Relaxed structures from a DFT study of the etch step (*O)SiF3 + CF4(g) → *OCF3 + SiF4(g) (CF4 breaking the last Si-O back bond; once the site has reacted with 2 HF) on α-cristobalite SiO2(101) with 4.9 single silanols per nm²

They can include metastable forms, forms that only their symmetry keeps from distorting, and reference structures, such as a clean host or a free molecule. Many lattices were held, and may come from another functional. Learned potentials proposed many of the starting structures, and made any amorphous part.

A slab (1 F, 15 H, 63 O and 32 Si atoms), relaxed in r2SCAN+rVV10 with the first 40 atoms held:
111
Lattice="12.8567 0 0 -2.0524 12.6918 0 0 0 22.5" pbc="T T F"
H 7.08 2.814 6
H 3.353 5.987 6
H -0.375 9.16 6
H 8.755 12.333 6
H 1.73 0.184 6.474
H 10.859 3.357 6.474
H 7.132 6.53 6.474
H 3.405 9.703 6.474
O 5.86 1.102 7.332
O 2.133 4.275 7.332
O 11.262 7.448 7.332
O 7.535 10.621 7.332
Si 6.589 2.542 7.355
Si 2.862 5.715 7.355
Si -0.866 8.888 7.355
Si 8.264 12.061 7.355
Si 2.254 0.295 7.843
O 9.267 0.518 7.774
Si 11.383 3.467 7.843
O 5.539 3.691 7.774
Si 7.656 6.64 7.843
O 1.812 6.864 7.774
Si 3.929 9.813 7.843
O 10.941 10.037 7.774
O 0 2.816 7.898
O 9.129 5.989 7.898
O 5.402 9.162 7.898
O 1.675 12.335 7.898
Si 5.232 0.017 8.345
O 2.383 1.84 8.29
Si 1.505 3.19 8.345
O 11.512 5.013 8.29
Si 10.634 6.363 8.345
O 7.785 8.186 8.29
Si 6.907 9.536 8.345
O 4.058 11.358 8.29
O 7.806 2.577 8.414
O 4.078 5.75 8.414
O 0.351 8.923 8.414
O 9.481 12.096 8.414
Si 9.109 1.723 8.848
O 10.41 2.678 8.865
Si 5.378 4.891 8.854
O 6.68 5.848 8.864
Si 1.648 8.064 8.855
O 2.953 9.02 8.867
Si 10.777 11.237 8.851
O -0.772 12.189 8.867
O 5.26 0.63 9.839
O 1.541 3.837 9.82
O 10.673 7.017 9.816
O 6.903 10.166 9.834
O 5.193 4.301 10.347
O 10.543 10.665 10.342
O 8.942 1.154 10.351
O 1.44 7.499 10.355
O 0.139 2.129 11.226
O 9.193 5.354 11.196
Si 9.993 6.762 11.25
Si 4.603 0.397 11.29
Si 0.883 3.568 11.263
O 5.47 8.528 11.308
Si 6.271 9.933 11.301
O 1.756 11.677 11.294
O 3.59 1.611 11.613
O -0.165 4.749 11.601
O 8.98 7.969 11.587
O 5.274 11.156 11.663
Si 9.445 1.396 11.872
Si 5.681 4.52 11.879
Si 1.926 7.668 11.892
Si 11.062 10.84 11.865
O -0.327 10.189 12.013
O 10.906 0.767 12.128
O 7.157 3.91 12.117
O 3.398 7.048 12.089
O 9.566 2.963 12.236
O 5.792 6.086 12.238
Si 8.697 4.32 12.348
O 2.033 9.225 12.323
O -1.644 12.399 12.267
O 5.767 0.425 12.418
Si 12.463 1.104 12.372
O 2.045 3.61 12.389
O 11.149 6.754 12.382
Si 4.931 7.446 12.399
O 7.453 9.953 12.402
Si 1.193 10.602 12.367
Si -0.397 5.878 12.743
O 8.38 0.646 12.827
Si 3.363 2.744 12.752
O 4.64 3.73 12.838
O 0.881 6.865 12.836
Si 8.76 9.07 12.759
O 10.037 10.063 12.845
Si 5.079 12.326 12.756
O -0.157 1.796 13.829
O 8.917 5.027 13.802
O 1.343 11.333 13.817
O 5.044 8.042 13.897
H 0.754 1.765 14.159
O 3.002 2.029 14.171
H 9.82 4.978 14.153
O -0.761 5.16 14.16
H 8.689 7.398 14.246
H 5.922 8.243 14.245
O 8.445 8.328 14.168
F 4.92 11.691 14.189
H -0.393 4.283 14.32
H 3.434 1.189 14.363
H 1.467 10.774 14.588

A slab (2 F, 16 H, 63 O and 32 Si atoms), relaxed in r2SCAN+rVV10 with the first 40 atoms held:
113
Lattice="12.8567 0 0 -2.0524 12.6918 0 0 0 22.5" pbc="T T F"
H 7.08 2.814 6
H 3.353 5.987 6
H -0.375 9.16 6
H 8.755 12.333 6
H 1.73 0.184 6.474
H 10.859 3.357 6.474
H 7.132 6.53 6.474
H 3.405 9.703 6.474
O 5.86 1.102 7.332
O 2.133 4.275 7.332
O 11.262 7.448 7.332
O 7.535 10.621 7.332
Si 6.589 2.542 7.355
Si 2.862 5.715 7.355
Si -0.866 8.888 7.355
Si 8.264 12.061 7.355
Si 2.254 0.295 7.843
O 9.267 0.518 7.774
Si 11.383 3.467 7.843
O 5.539 3.691 7.774
Si 7.656 6.64 7.843
O 1.812 6.864 7.774
Si 3.929 9.813 7.843
O 10.941 10.037 7.774
O 0 2.816 7.898
O 9.129 5.989 7.898
O 5.402 9.162 7.898
O 1.675 12.335 7.898
Si 5.232 0.017 8.345
O 2.383 1.84 8.29
Si 1.505 3.19 8.345
O 11.512 5.013 8.29
Si 10.634 6.363 8.345
O 7.785 8.186 8.29
Si 6.907 9.536 8.345
O 4.058 11.358 8.29
O 7.806 2.577 8.414
O 4.078 5.75 8.414
O 0.351 8.923 8.414
O 9.481 12.096 8.414
Si 10.779 11.239 8.85
Si 9.107 1.719 8.851
O 10.408 2.677 8.863
Si 5.378 4.891 8.855
O 6.68 5.846 8.865
Si 1.649 8.065 8.854
O 2.954 9.025 8.875
O -0.77 12.19 8.866
O 5.26 0.643 9.836
O 1.53 3.845 9.816
O 10.65 7.014 9.821
O 6.912 10.147 9.834
O 8.93 1.142 10.349
O 5.185 4.297 10.346
O 10.577 10.671 10.347
O 1.441 7.502 10.354
O 0.055 2.186 11.216
Si 0.84 3.602 11.248
O 9.109 5.431 11.234
Si 4.587 0.443 11.281
Si 9.957 6.812 11.261
O 5.587 8.361 11.273
Si 6.227 9.856 11.27
O 1.885 11.65 11.334
O 3.453 1.57 11.534
H 4.154 10.595 11.458
O -0.178 4.811 11.57
O 8.983 8.055 11.587
O 5.049 10.937 11.566
Si 9.424 1.424 11.863
Si 5.659 4.44 11.891
Si 1.933 7.667 11.889
Si 11.068 10.9 11.872
O 9.59 3.007 12.148
O 7.146 3.841 12.103
O 3.403 7.042 12.077
O -0.305 10.285 12.067
O 10.867 0.769 12.152
O -1.651 12.467 12.239
Si 8.672 4.324 12.341
O 5.752 5.98 12.346
O 2.063 9.233 12.303
O 5.69 0.648 12.436
Si 12.418 1.149 12.369
O 2 3.616 12.38
O 11.121 6.786 12.389
Si 4.951 7.378 12.407
O 7.399 10.026 12.372
Si 1.231 10.615 12.408
Si 3.285 2.689 12.707
Si -0.417 5.914 12.735
Si 8.723 9.17 12.739
O 4.611 3.605 12.799
O 0.866 6.901 12.834
O 10.013 10.149 12.84
O 8.354 0.739 12.856
Si 6.899 0.558 13.477
O -0.191 1.84 13.824
O 8.878 4.958 13.825
O 5.042 8.061 13.869
O 1.376 11.28 13.891
O 2.897 1.962 14.113
O -0.766 5.174 14.142
H 0.721 1.791 14.153
H 9.778 4.913 14.177
H 5.917 8.277 14.215
O 8.374 8.452 14.155
H 3.32 1.123 14.328
H -0.391 4.298 14.292
H 8.772 7.595 14.344
F 4.743 11.897 14.28
F 6.661 1.693 14.546
H 2.081 10.94 14.45

A slab (2 F, 16 H, 63 O and 32 Si atoms), relaxed in r2SCAN+rVV10 with the first 40 atoms held:
113
Lattice="12.8567 0 0 -2.0524 12.6918 0 0 0 22.5" pbc="T T F"
H 7.08 2.814 6
H 3.353 5.987 6
H -0.375 9.16 6
H 8.755 12.333 6
H 1.73 0.184 6.474
H 10.859 3.357 6.474
H 7.132 6.53 6.474
H 3.405 9.703 6.474
O 5.86 1.102 7.332
O 2.133 4.275 7.332
O 11.262 7.448 7.332
O 7.535 10.621 7.332
Si 6.589 2.542 7.355
Si 2.862 5.715 7.355
Si -0.866 8.888 7.355
Si 8.264 12.061 7.355
Si 2.254 0.295 7.843
O 9.267 0.518 7.774
Si 11.383 3.467 7.843
O 5.539 3.691 7.774
Si 7.656 6.64 7.843
O 1.812 6.864 7.774
Si 3.929 9.813 7.843
O 10.941 10.037 7.774
O 0 2.816 7.898
O 9.129 5.989 7.898
O 5.402 9.162 7.898
O 1.675 12.335 7.898
Si 5.232 0.017 8.345
O 2.383 1.84 8.29
Si 1.505 3.19 8.345
O 11.512 5.013 8.29
Si 10.634 6.363 8.345
O 7.785 8.186 8.29
Si 6.907 9.536 8.345
O 4.058 11.358 8.29
O 7.806 2.577 8.414
O 4.078 5.75 8.414
O 0.351 8.923 8.414
O 9.481 12.096 8.414
Si 10.778 11.238 8.849
Si 9.107 1.72 8.851
O 10.408 2.677 8.864
Si 5.378 4.891 8.857
O 6.682 5.844 8.864
Si 1.649 8.067 8.853
O 2.955 9.019 8.868
O -0.771 12.188 8.868
O 5.265 0.635 9.837
O 1.534 3.837 9.82
O 10.671 7.014 9.818
O 6.899 10.17 9.829
O 10.554 10.665 10.342
O 8.937 1.147 10.352
O 5.191 4.31 10.356
O 1.436 7.514 10.357
O 0.091 2.15 11.223
O 9.136 5.409 11.21
O 5.656 8.302 11.236
Si 4.594 0.419 11.279
Si 0.859 3.576 11.255
Si 9.983 6.79 11.254
Si 6.248 9.818 11.263
O 1.832 11.659 11.338
O 3.48 1.567 11.534
O -0.173 4.771 11.586
O 8.999 8.02 11.583
O 5.04 10.865 11.556
Si 9.441 1.427 11.863
Si 5.67 4.432 11.901
Si 1.938 7.668 11.889
Si 11.059 10.864 11.865
O 3.42 7.06 12.049
O -0.324 10.219 12.031
O 7.164 3.84 12.1
O 10.88 0.761 12.151
O 9.615 3.008 12.157
Si 8.691 4.322 12.331
H 4.473 10.595 12.288
O -1.648 12.426 12.251
O 5.704 0.601 12.436
Si 12.436 1.118 12.373
O 2.022 3.604 12.384
O 5.748 5.962 12.392
O 11.143 6.763 12.385
Si 4.97 7.373 12.381
O 2.035 9.222 12.351
O 7.414 9.97 12.378
Si 1.201 10.605 12.39
Si 3.305 2.674 12.711
Si -0.398 5.889 12.738
Si 8.738 9.119 12.748
O 4.635 3.585 12.811
O 0.892 6.865 12.832
O 10.017 10.112 12.847
O 8.363 0.768 12.865
Si 6.914 0.524 13.474
O -0.17 1.806 13.83
O 8.895 4.982 13.807
O 5.049 8.128 13.813
O 1.35 11.343 13.841
H 0.747 1.773 14.144
O 2.918 1.936 14.113
H 9.795 4.934 14.16
O -0.754 5.165 14.153
H 5.925 8.301 14.182
O 8.409 8.382 14.159
F 4.821 11.815 14.202
H 3.329 1.083 14.299
H -0.383 4.288 14.31
H 8.724 7.479 14.282
F 6.638 1.595 14.595
H 1.319 10.795 14.629

A slab (2 F, 16 H, 63 O and 32 Si atoms), relaxed in r2SCAN+rVV10 with the first 40 atoms held:
113
Lattice="12.8567 0 0 -2.0524 12.6918 0 0 0 22.5" pbc="T T F"
H 7.08 2.814 6
H 3.353 5.987 6
H -0.375 9.16 6
H 8.755 12.333 6
H 1.73 0.184 6.474
H 10.859 3.357 6.474
H 7.132 6.53 6.474
H 3.405 9.703 6.474
O 5.86 1.102 7.332
O 2.133 4.275 7.332
O 11.262 7.448 7.332
O 7.535 10.621 7.332
Si 6.589 2.542 7.355
Si 2.862 5.715 7.355
Si -0.866 8.888 7.355
Si 8.264 12.061 7.355
Si 2.254 0.295 7.843
O 9.267 0.518 7.774
Si 11.383 3.467 7.843
O 5.539 3.691 7.774
Si 7.656 6.64 7.843
O 1.812 6.864 7.774
Si 3.929 9.813 7.843
O 10.941 10.037 7.774
O 0 2.816 7.898
O 9.129 5.989 7.898
O 5.402 9.162 7.898
O 1.675 12.335 7.898
Si 5.232 0.017 8.345
O 2.383 1.84 8.29
Si 1.505 3.19 8.345
O 11.512 5.013 8.29
Si 10.634 6.363 8.345
O 7.785 8.186 8.29
Si 6.907 9.536 8.345
O 4.058 11.358 8.29
O 7.806 2.577 8.414
O 4.078 5.75 8.414
O 0.351 8.923 8.414
O 9.481 12.096 8.414
Si 9.107 1.72 8.85
O 10.408 2.673 8.868
Si 5.379 4.893 8.852
O 6.679 5.849 8.862
Si 1.649 8.065 8.856
O 2.951 9.023 8.863
Si 10.779 11.237 8.852
O -0.772 12.191 8.864
O 1.521 3.854 9.812
O 10.649 7.037 9.81
O 6.956 10.15 9.828
O 5.275 0.617 9.851
O 8.907 1.123 10.349
O 5.203 4.296 10.341
O 10.564 10.673 10.347
O 1.452 7.502 10.356
H 5.365 11.962 10.753
O 0.027 2.234 11.228
Si 0.821 3.646 11.245
O 9.062 5.511 11.22
Si 9.934 6.874 11.243
Si 4.564 0.499 11.299
Si 6.224 10.008 11.263
O 5.415 8.613 11.361
O 5.19 11.255 11.388
O 1.73 11.782 11.379
O 3.528 1.728 11.512
O -0.195 4.865 11.544
O 8.975 8.131 11.552
Si 9.404 1.488 11.859
Si 5.658 4.563 11.875
Si 1.907 7.719 11.899
Si 11.044 10.923 11.875
O 9.568 3.081 12.047
O -0.348 10.288 12.096
O 10.839 0.833 12.174
O 7.125 3.946 12.165
O 5.768 6.139 12.181
O 3.37 7.098 12.151
O -1.684 12.498 12.206
Si 8.668 4.395 12.331
O 2.009 9.285 12.282
Si 12.402 1.183 12.373
O 1.97 3.675 12.384
O 11.089 6.832 12.38
Si 4.913 7.492 12.427
O 7.376 10.076 12.397
Si 1.19 10.667 12.421
O 5.678 0.668 12.453
Si 3.306 2.819 12.702
Si -0.445 5.962 12.713
Si 8.7 9.21 12.737
O 4.585 3.801 12.818
O 0.83 6.95 12.836
O 8.319 0.88 12.88
O 9.979 10.199 12.855
Si 6.886 0.522 13.488
O -0.186 1.847 13.836
O 8.949 4.987 13.817
O 5.075 8.024 13.943
O 1.388 11.324 13.897
O 2.948 2.085 14.111
H 9.872 4.97 14.113
O -0.815 5.21 14.112
O 8.354 8.452 14.132
H 0.729 1.795 14.153
H 5.962 8.256 14.247
F 4.857 11.797 14.165
H -0.387 4.366 14.3
H 8.77 7.602 14.312
H 3.553 1.422 14.459
H 1.546 10.73 14.635
F 6.575 1.539 14.656

A slab (3 F, 17 H, 63 O and 32 Si atoms), relaxed in r2SCAN+rVV10 with the first 40 atoms held:
115
Lattice="12.8567 0 0 -2.0524 12.6918 0 0 0 22.5" pbc="T T F"
H 7.08 2.814 6
H 3.353 5.987 6
H -0.375 9.16 6
H 8.755 12.333 6
H 1.73 0.184 6.474
H 10.859 3.357 6.474
H 7.132 6.53 6.474
H 3.405 9.703 6.474
O 5.86 1.102 7.332
O 2.133 4.275 7.332
O 11.262 7.448 7.332
O 7.535 10.621 7.332
Si 6.589 2.542 7.355
Si 2.862 5.715 7.355
Si -0.866 8.888 7.355
Si 8.264 12.061 7.355
Si 2.254 0.295 7.843
O 9.267 0.518 7.774
Si 11.383 3.467 7.843
O 5.539 3.691 7.774
Si 7.656 6.64 7.843
O 1.812 6.864 7.774
Si 3.929 9.813 7.843
O 10.941 10.037 7.774
O 0 2.816 7.898
O 9.129 5.989 7.898
O 5.402 9.162 7.898
O 1.675 12.335 7.898
Si 5.232 0.017 8.345
O 2.383 1.84 8.29
Si 1.505 3.19 8.345
O 11.512 5.013 8.29
Si 10.634 6.363 8.345
O 7.785 8.186 8.29
Si 6.907 9.536 8.345
O 4.058 11.358 8.29
O 7.806 2.577 8.414
O 4.078 5.75 8.414
O 0.351 8.923 8.414
O 9.481 12.096 8.414
Si 9.106 1.72 8.849
O 10.408 2.672 8.868
Si 5.378 4.892 8.852
O 6.679 5.85 8.861
Si 1.65 8.064 8.854
O 2.953 9.021 8.863
Si 10.778 11.237 8.852
O -0.776 12.192 8.862
O 1.537 3.875 9.803
O 10.664 7.052 9.803
O 6.951 10.151 9.832
O 5.253 0.609 9.854
O 5.206 4.298 10.342
O 1.457 7.481 10.347
O 10.548 10.678 10.348
O 8.923 1.122 10.357
H 5.509 12.042 10.888
O 0.097 2.244 11.225
Si 0.868 3.668 11.249
O 9.056 5.564 11.214
Si 9.953 6.908 11.238
O 1.575 11.738 11.216
Si 4.497 0.419 11.279
O 5.384 8.624 11.346
Si 6.221 9.999 11.265
O 5.217 11.279 11.41
O 9.008 8.174 11.547
O 3.555 1.706 11.556
O -0.161 4.873 11.565
Si 9.476 1.542 11.833
Si 5.681 4.562 11.871
Si 1.913 7.731 11.884
Si 11.026 10.924 11.876
O 9.628 3.137 11.974
O 10.901 0.869 12.143
O 7.16 3.964 12.138
O -0.402 10.221 12.114
O 5.776 6.144 12.171
O 3.37 7.105 12.162
O 2.023 9.312 12.2
O -1.641 12.496 12.191
Si 8.696 4.423 12.303
Si 1.133 10.653 12.345
Si 12.469 1.194 12.365
O 2.029 3.704 12.374
O 11.101 6.841 12.376
Si 4.915 7.491 12.421
O 7.354 10.056 12.414
H 4.156 12.337 12.407
O 5.551 0.36 12.512
Si 3.343 2.821 12.718
Si -0.427 5.982 12.72
Si 8.7 9.223 12.747
O 4.629 3.793 12.829
O 0.836 6.983 12.837
O 8.394 0.969 12.891
O 9.938 10.256 12.869
O -0.129 1.847 13.83
O 8.986 4.958 13.809
O 1.288 11.289 13.834
O 5.103 8.038 13.93
O 2.962 2.106 14.132
H 9.914 4.963 14.092
O -0.807 5.242 14.123
O 8.365 8.445 14.133
H 0.784 1.804 14.156
H 6.002 8.195 14.244
H 2.166 11.256 14.226
H -0.355 4.417 14.338
Si 7.878 0.926 14.398
H 3.509 1.366 14.416
H 8.853 7.645 14.352
F 6.839 2.055 14.708
F 5.154 12.228 14.691
F 9.08 1.101 15.391

A slab (1 C, 3 F, 17 H, 63 O and 31 Si atoms), relaxed in r2SCAN+rVV10 with the first 40 atoms held:
115
Lattice="12.8567 0 0 -2.0524 12.6918 0 0 0 22.5" pbc="T T F"
H 7.08 2.814 6
H 3.353 5.987 6
H -0.375 9.16 6
H 8.755 12.333 6
H 1.73 0.184 6.474
H 10.859 3.357 6.474
H 7.132 6.53 6.474
H 3.405 9.703 6.474
O 5.86 1.102 7.332
O 2.133 4.275 7.332
O 11.262 7.448 7.332
O 7.535 10.621 7.332
Si 6.589 2.542 7.355
Si 2.862 5.715 7.355
Si -0.866 8.888 7.355
Si 8.264 12.061 7.355
Si 2.254 0.295 7.843
O 9.267 0.518 7.774
Si 11.383 3.467 7.843
O 5.539 3.691 7.774
Si 7.656 6.64 7.843
O 1.812 6.864 7.774
Si 3.929 9.813 7.843
O 10.941 10.037 7.774
O 0 2.816 7.898
O 9.129 5.989 7.898
O 5.402 9.162 7.898
O 1.675 12.335 7.898
Si 5.232 0.017 8.345
O 2.383 1.84 8.29
Si 1.505 3.19 8.345
O 11.512 5.013 8.29
Si 10.634 6.363 8.345
O 7.785 8.186 8.29
Si 6.907 9.536 8.345
O 4.058 11.358 8.29
O 7.806 2.577 8.414
O 4.078 5.75 8.414
O 0.351 8.923 8.414
O 9.481 12.096 8.414
Si 9.107 1.723 8.846
O 10.41 2.673 8.871
Si 5.378 4.892 8.852
O 6.679 5.848 8.862
Si 1.65 8.064 8.855
O 2.953 9.021 8.864
Si 10.777 11.237 8.85
O -0.775 12.189 8.865
O 1.545 3.875 9.803
O 10.671 7.047 9.804
O 6.935 10.157 9.83
O 5.269 0.591 9.858
O 5.2 4.294 10.34
O 10.528 10.67 10.339
O 8.927 1.149 10.364
O 1.455 7.491 10.354
H 5.392 11.987 10.953
O 0.171 2.186 11.217
O 9.12 5.472 11.183
Si 9.967 6.851 11.235
Si 4.517 0.433 11.289
Si 0.893 3.635 11.253
O 5.423 8.566 11.333
Si 6.215 9.971 11.268
O 1.627 11.73 11.275
O 3.527 1.702 11.493
O 5.157 11.195 11.455
O -0.169 4.81 11.577
O 8.983 8.086 11.557
Si 9.519 1.509 11.83
Si 5.682 4.531 11.871
Si 1.913 7.704 11.896
Si 11.031 10.868 11.864
O -0.385 10.165 12.041
O 10.951 0.843 12.088
O 9.625 3.083 12.125
O 7.168 3.942 12.113
O 5.774 6.105 12.205
O 3.377 7.084 12.151
O -1.622 12.433 12.222
Si 8.694 4.4 12.323
O 2.008 9.273 12.276
Si 12.514 1.149 12.355
O 2.047 3.693 12.385
O 11.117 6.803 12.372
Si 4.922 7.463 12.421
O 7.373 10.028 12.396
Si 1.134 10.628 12.354
O 5.541 0.52 12.536
H 4.133 12.495 12.628
Si 3.35 2.778 12.698
Si -0.423 5.93 12.724
Si 8.696 9.162 12.74
O 8.432 0.793 12.839
O 4.643 3.741 12.825
O 0.847 6.924 12.837
O 9.959 10.171 12.855
O -0.106 1.816 13.82
O 8.941 5.057 13.791
O 1.281 11.338 13.813
O 5.099 8.03 13.924
H 0.808 1.784 14.144
O 2.981 2.01 14.088
H 9.851 5.012 14.125
O -0.8 5.197 14.131
O 8.36 8.388 14.129
C 8.344 0.916 14.167
H 8.697 7.49 14.241
H 5.997 8.207 14.232
H 3.487 1.211 14.283
H -0.398 4.339 14.31
F 7.739 2.06 14.524
H 1.278 10.769 14.587
F 5.576 12.593 14.661
F 9.552 0.904 14.763

A slab (1 C, 3 F, 17 H, 63 O and 31 Si atoms), relaxed in r2SCAN+rVV10 with the first 40 atoms held:
115
Lattice="12.8567 0 0 -2.0524 12.6918 0 0 0 22.5" pbc="T T F"
H 7.08 2.814 6
H 3.353 5.987 6
H -0.375 9.16 6
H 8.755 12.333 6
H 1.73 0.184 6.474
H 10.859 3.357 6.474
H 7.132 6.53 6.474
H 3.405 9.703 6.474
O 5.86 1.102 7.332
O 2.133 4.275 7.332
O 11.262 7.448 7.332
O 7.535 10.621 7.332
Si 6.589 2.542 7.355
Si 2.862 5.715 7.355
Si -0.866 8.888 7.355
Si 8.264 12.061 7.355
Si 2.254 0.295 7.843
O 9.267 0.518 7.774
Si 11.383 3.467 7.843
O 5.539 3.691 7.774
Si 7.656 6.64 7.843
O 1.812 6.864 7.774
Si 3.929 9.813 7.843
O 10.941 10.037 7.774
O 0 2.816 7.898
O 9.129 5.989 7.898
O 5.402 9.162 7.898
O 1.675 12.335 7.898
Si 5.232 0.017 8.345
O 2.383 1.84 8.29
Si 1.505 3.19 8.345
O 11.512 5.013 8.29
Si 10.634 6.363 8.345
O 7.785 8.186 8.29
Si 6.907 9.536 8.345
O 4.058 11.358 8.29
O 7.806 2.577 8.414
O 4.078 5.75 8.414
O 0.351 8.923 8.414
O 9.481 12.096 8.414
Si 9.106 1.722 8.845
Si 10.777 11.237 8.849
O 10.41 2.673 8.871
Si 5.378 4.892 8.853
O 6.68 5.849 8.862
Si 1.65 8.064 8.855
O 2.953 9.021 8.864
O -0.775 12.189 8.865
O 1.547 3.88 9.801
O 10.666 7.042 9.807
O 6.934 10.158 9.83
O 5.266 0.594 9.857
O 5.207 4.293 10.341
O 10.532 10.666 10.338
O 8.924 1.144 10.361
O 1.454 7.49 10.352
H 5.395 11.996 11.005
O 0.181 2.187 11.211
O 9.116 5.47 11.196
Si 9.963 6.849 11.24
Si 4.512 0.441 11.286
Si 0.895 3.64 11.251
O 5.43 8.56 11.331
Si 6.214 9.97 11.268
O 1.633 11.732 11.281
O 3.516 1.708 11.482
O 5.146 11.183 11.464
O -0.171 4.811 11.575
O 8.983 8.087 11.561
Si 9.529 1.499 11.823
Si 5.685 4.527 11.873
Si 1.916 7.701 11.893
Si 11.039 10.866 11.861
O -0.379 10.161 12.04
O 10.966 0.842 12.073
O 9.624 3.072 12.116
O 7.168 3.934 12.128
O 3.38 7.079 12.144
O 5.777 6.101 12.209
O -1.607 12.431 12.211
Si 12.528 1.146 12.347
Si 8.697 4.389 12.331
O 2.015 9.27 12.273
O 2.046 3.7 12.385
O 11.117 6.803 12.374
Si 4.924 7.459 12.419
O 7.375 10.032 12.394
Si 1.14 10.625 12.354
O 5.529 0.551 12.537
Si 3.347 2.78 12.692
Si -0.422 5.93 12.724
Si 8.698 9.169 12.74
H 4.107 12.524 12.676
O 8.458 0.759 12.834
O 4.642 3.738 12.823
O 0.849 6.923 12.835
O 9.965 10.174 12.852
O -0.095 1.807 13.814
O 8.951 5.032 13.803
O 1.291 11.329 13.816
O 5.094 8.028 13.922
H 0.821 1.776 14.137
O 2.979 2.009 14.081
H 9.863 4.99 14.13
O -0.799 5.197 14.131
O 8.359 8.402 14.133
C 8.476 0.713 14.169
H 5.991 8.205 14.234
H 3.5 1.222 14.285
H -0.384 4.347 14.319
H 8.724 7.52 14.269
H 1.284 10.758 14.588
F 5.483 12.555 14.596
F 9.656 0.296 14.657
F 8.225 1.917 14.714

A slab (1 C, 3 F, 17 H, 63 O and 31 Si atoms), relaxed in r2SCAN+rVV10 with the first 40 atoms held:
115
Lattice="12.8567 0 0 -2.0524 12.6918 0 0 0 22.5" pbc="T T F"
H 7.08 2.814 6
H 3.353 5.987 6
H -0.375 9.16 6
H 8.755 12.333 6
H 1.73 0.184 6.474
H 10.859 3.357 6.474
H 7.132 6.53 6.474
H 3.405 9.703 6.474
O 5.86 1.102 7.332
O 2.133 4.275 7.332
O 11.262 7.448 7.332
O 7.535 10.621 7.332
Si 6.589 2.542 7.355
Si 2.862 5.715 7.355
Si -0.866 8.888 7.355
Si 8.264 12.061 7.355
Si 2.254 0.295 7.843
O 9.267 0.518 7.774
Si 11.383 3.467 7.843
O 5.539 3.691 7.774
Si 7.656 6.64 7.843
O 1.812 6.864 7.774
Si 3.929 9.813 7.843
O 10.941 10.037 7.774
O 0 2.816 7.898
O 9.129 5.989 7.898
O 5.402 9.162 7.898
O 1.675 12.335 7.898
Si 5.232 0.017 8.345
O 2.383 1.84 8.29
Si 1.505 3.19 8.345
O 11.512 5.013 8.29
Si 10.634 6.363 8.345
O 7.785 8.186 8.29
Si 6.907 9.536 8.345
O 4.058 11.358 8.29
O 7.806 2.577 8.414
O 4.078 5.75 8.414
O 0.351 8.923 8.414
O 9.481 12.096 8.414
Si 9.107 1.722 8.841
O 10.409 2.676 8.869
Si 5.378 4.892 8.853
O 6.683 5.842 8.865
Si 1.651 8.066 8.855
O 2.955 9.018 8.865
Si 10.779 11.238 8.851
O -0.773 12.192 8.866
O 5.26 0.634 9.839
O 1.546 3.871 9.805
O 10.661 7.017 9.819
O 6.903 10.153 9.833
O 5.19 4.294 10.345
O 10.56 10.675 10.347
O 8.935 1.153 10.354
O 1.446 7.5 10.356
O 0.176 2.164 11.212
Si 0.895 3.614 11.25
O 9.136 5.423 11.228
Si 4.527 0.399 11.256
Si 9.977 6.811 11.26
O 5.617 8.355 11.271
Si 6.219 9.867 11.277
O 1.744 11.652 11.265
O 3.445 1.595 11.469
O -0.17 4.777 11.587
O 8.997 8.043 11.594
O 4.991 10.858 11.584
Si 9.53 1.452 11.816
Si 5.674 4.437 11.884
Si 1.941 7.673 11.892
Si 11.069 10.868 11.872
H 5.106 11.731 11.979
O 10.963 0.791 12.074
O 7.17 3.84 12.09
O 3.416 7.055 12.081
O -0.334 10.199 12.057
O 9.621 3.013 12.178
O -1.595 12.431 12.249
Si 8.689 4.334 12.342
O 2.038 9.227 12.323
Si 12.516 1.133 12.355
O 2.065 3.666 12.372
O 5.744 5.969 12.351
O 11.141 6.775 12.385
Si 4.964 7.389 12.403
O 7.408 10.022 12.374
Si 1.197 10.598 12.373
O 5.589 0.448 12.494
H 6.068 1.27 12.653
Si 3.308 2.673 12.676
Si -0.4 5.9 12.738
Si 8.721 9.158 12.744
O 8.439 0.676 12.799
O 4.676 3.535 12.796
O 0.889 6.87 12.831
O 10.001 10.149 12.849
O -0.136 1.824 13.814
O 8.887 4.965 13.826
O 1.305 11.308 13.842
O 5.085 8.051 13.873
C 8.365 0.743 14.135
O 2.913 1.904 14.06
O -0.772 5.169 14.146
H 3.246 1.002 14.171
H 0.771 1.786 14.157
H 9.793 4.941 14.17
H 5.973 8.245 14.2
O 8.369 8.43 14.155
H -0.393 4.297 14.307
H 8.751 7.563 14.327
H 2.081 11.076 14.36
F 7.479 1.692 14.512
F 5.894 12.272 14.63
F 9.541 1.051 14.705
